Relaxed point defects in SrBaCu4Te4 (P21/m)

Each is one defect in a periodic cell, named by the atoms that it adds and removes. Nearby atoms may have rearranged, and its site needn't be the most stable one. Unless it was free, the lattice is the bulk crystal's, which may come from another functional.

One interstitial H atom (Ba6Cu24HSr6Te24, charge +1), loosely relaxed in r2SCAN:
61
Lattice="-10.149 0 -0.0053 0.0535 0 -11.3485 0 -13.1284 0" pbc="T T T"
Te -6.708 -12.009 -10.955
Cu -9.387 -12.052 -10.921
Cu -9.378 -7.668 -10.89
Te -6.694 -7.633 -10.917
Cu -9.377 -3.298 -10.893
Te -6.693 -3.253 -10.921
Cu -5.549 -5.435 -10.162
Cu -5.556 -1.057 -10.152
Cu -5.56 -9.816 -10.147
Te -9.814 -9.853 -9.362
Te -9.812 -5.476 -9.375
Te -9.812 -1.106 -9.376
Ba -2.494 -12.051 -9.258
Ba -2.547 -7.666 -9.298
Ba -2.55 -3.305 -9.311
Sr -7.575 -12.049 -7.782
Sr -7.576 -7.631 -7.779
Sr -7.575 -3.328 -7.782
Te -4.821 -9.855 -7.631
Te -4.864 -5.464 -7.642
Te -4.819 -1.071 -7.633
Cu -0.55 -9.805 -6.859
Cu -0.548 -5.438 -6.869
Cu -0.545 -1.104 -6.875
Cu -4.296 -12.03 -6.16
Cu -4.348 -7.639 -6.192
Cu -4.349 -3.28 -6.194
Te -1.686 -7.628 -6.011
Te -1.689 -3.268 -6.007
Te -1.537 -12.028 -5.893
Te -8.396 -9.815 -5.416
Te -8.418 -5.492 -5.357
Te -8.401 -1.168 -5.42
Cu -5.746 -9.82 -5.164
Cu -5.753 -5.474 -5.161
Cu -5.749 -1.122 -5.163
Cu -9.554 -7.68 -4.502
Cu -9.56 -3.319 -4.505
Cu -9.367 -12.053 -4.328
Te -5.289 -12.034 -3.761
Te -5.25 -7.651 -3.71
Te -5.249 -3.293 -3.716
Sr -2.553 -9.78 -3.599
Sr -2.522 -5.46 -3.622
Sr -2.551 -1.141 -3.598
H -8.04 -12.048 -3.472
Ba -7.594 -9.799 -2.107
Ba -7.557 -5.461 -2.068
Ba -7.598 -1.098 -2.107
Te -0.297 -7.647 -2.002
Te -0.293 -3.281 -2.004
Te -0.472 -12.022 -1.941
Cu -4.549 -12.075 -1.264
Cu -4.55 -7.694 -1.195
Cu -4.539 -3.315 -1.209
Te -3.397 -5.497 -0.455
Cu -0.726 -5.459 -0.483
Cu -0.745 -1.106 -0.469
Te -3.42 -9.888 -0.434
Cu -0.745 -9.802 -0.449
Te -3.416 -1.112 -0.428

One interstitial H atom (Ba6Cu24HSr6Te24, charge -1), loosely relaxed in r2SCAN:
61
Lattice="-10.149 0 -0.0053 0.0535 0 -11.3485 0 -13.1284 0" pbc="T T T"
Cu -9.368 -12.052 -10.881
Te -6.666 -12.042 -10.901
Cu -9.385 -7.665 -10.903
Te -6.707 -7.629 -10.925
Cu -9.366 -3.286 -10.874
Te -6.671 -3.23 -10.909
Cu -5.564 -9.813 -10.174
Cu -5.556 -5.432 -10.171
Te -10.067 -1.099 -9.474
Cu -6.25 -1.069 -9.498
Te -9.836 -9.843 -9.386
Te -9.834 -5.486 -9.381
Ba -2.6 -12.056 -9.348
Ba -2.537 -7.671 -9.299
Ba -2.59 -3.289 -9.348
H -7.488 -1.083 -8.484
Sr -7.698 -12.081 -7.759
Sr -7.596 -7.666 -7.757
Sr -7.668 -3.264 -7.769
Te -4.877 -9.836 -7.659
Te -4.872 -5.481 -7.659
Te -4.562 -1.098 -7.549
Cu -0.49 -9.8 -6.87
Cu -0.487 -5.479 -6.867
Cu -0.492 -1.062 -6.888
Cu -4.318 -11.984 -6.192
Cu -4.342 -7.657 -6.205
Cu -4.31 -3.334 -6.19
Te -1.623 -11.986 -6.034
Te -1.671 -7.643 -6.008
Te -1.618 -3.291 -6.033
Te -8.379 -9.854 -5.347
Te -8.372 -5.506 -5.348
Te -8.371 -1.12 -5.339
Cu -5.723 -9.829 -5.168
Cu -5.706 -5.494 -5.165
Cu -5.694 -1.104 -5.211
Cu -9.519 -12.061 -4.504
Cu -9.523 -7.689 -4.499
Cu -9.521 -3.32 -4.499
Te -5.211 -12.016 -3.729
Te -5.2 -7.658 -3.714
Te -5.209 -3.298 -3.724
Sr -2.478 -1.078 -3.674
Sr -2.488 -9.846 -3.636
Sr -2.483 -5.439 -3.633
Ba -7.531 -9.849 -2.053
Ba -7.534 -5.431 -2.064
Ba -7.508 -1.077 -2.058
Te -0.239 -11.998 -2.026
Te -0.262 -7.639 -2.02
Te -0.239 -3.28 -2.021
Cu -4.552 -12.061 -1.201
Cu -4.548 -7.692 -1.195
Cu -4.55 -3.317 -1.193
Te -3.414 -1.115 -0.554
Cu -0.807 -1.061 -0.635
Te -3.382 -9.858 -0.471
Cu -0.703 -9.821 -0.517
Te -3.382 -5.506 -0.467
Cu -0.702 -5.445 -0.51

One interstitial H atom (Ba6Cu24HSr6Te24, atomic moments summing to 0.7 μB), relaxed in r2SCAN:
61
Lattice="-10.149 0 -0.0053 0.0535 0 -11.3485 0 -13.1284 0" pbc="T T T"
Cu -9.347 -12.004 -10.954
Te -6.667 -12.003 -10.966
Te -6.7 -7.633 -10.958
Te -6.67 -3.259 -10.966
Cu -9.384 -7.673 -10.922
Cu -9.356 -3.325 -10.94
Cu -5.546 -9.805 -10.181
Cu -5.55 -5.442 -10.193
Cu -5.545 -1.06 -10.168
Te -9.632 -1.096 -9.472
Te -9.804 -9.848 -9.384
Te -9.801 -5.486 -9.386
Ba -2.516 -12.054 -9.283
Ba -2.522 -7.67 -9.319
Ba -2.515 -3.299 -9.285
H -2.159 -1.09 -8.061
Sr -7.568 -12.025 -7.792
Sr -7.568 -7.666 -7.789
Sr -7.563 -3.308 -7.791
Te -4.848 -9.836 -7.669
Te -4.855 -5.479 -7.674
Te -4.916 -1.092 -7.63
Cu -0.857 -1.086 -7.164
Cu -0.544 -9.812 -6.875
Cu -0.546 -5.455 -6.881
Cu -4.341 -12.016 -6.208
Cu -4.34 -7.65 -6.211
Cu -4.343 -3.296 -6.21
Te -1.679 -11.982 -5.982
Te -1.674 -7.639 -6.018
Te -1.685 -3.31 -5.974
Te -8.389 -9.857 -5.396
Te -8.399 -5.496 -5.397
Te -8.514 -1.107 -5.445
Cu -5.726 -9.853 -5.185
Cu -5.731 -5.475 -5.187
Cu -5.844 -1.101 -5.182
Cu -9.525 -12.026 -4.506
Cu -9.522 -7.687 -4.512
Cu -9.529 -3.321 -4.506
Te -5.251 -12.05 -3.741
Te -5.225 -7.659 -3.738
Te -5.252 -3.274 -3.741
Sr -2.517 -9.82 -3.629
Sr -2.517 -5.481 -3.621
Sr -2.517 -1.084 -3.628
Ba -7.55 -9.823 -2.105
Ba -7.552 -5.461 -2.102
Ba -7.585 -1.074 -2.121
Te -0.281 -12.012 -2.034
Te -0.273 -7.649 -2.035
Te -0.277 -3.279 -2.03
Cu -4.515 -12.069 -1.235
Cu -4.516 -7.688 -1.223
Cu -4.514 -3.314 -1.234
Te -3.38 -9.869 -0.469
Cu -0.702 -9.825 -0.516
Te -3.376 -5.497 -0.464
Cu -0.699 -5.46 -0.515
Te -3.365 -1.119 -0.45
Cu -0.695 -1.072 -0.505
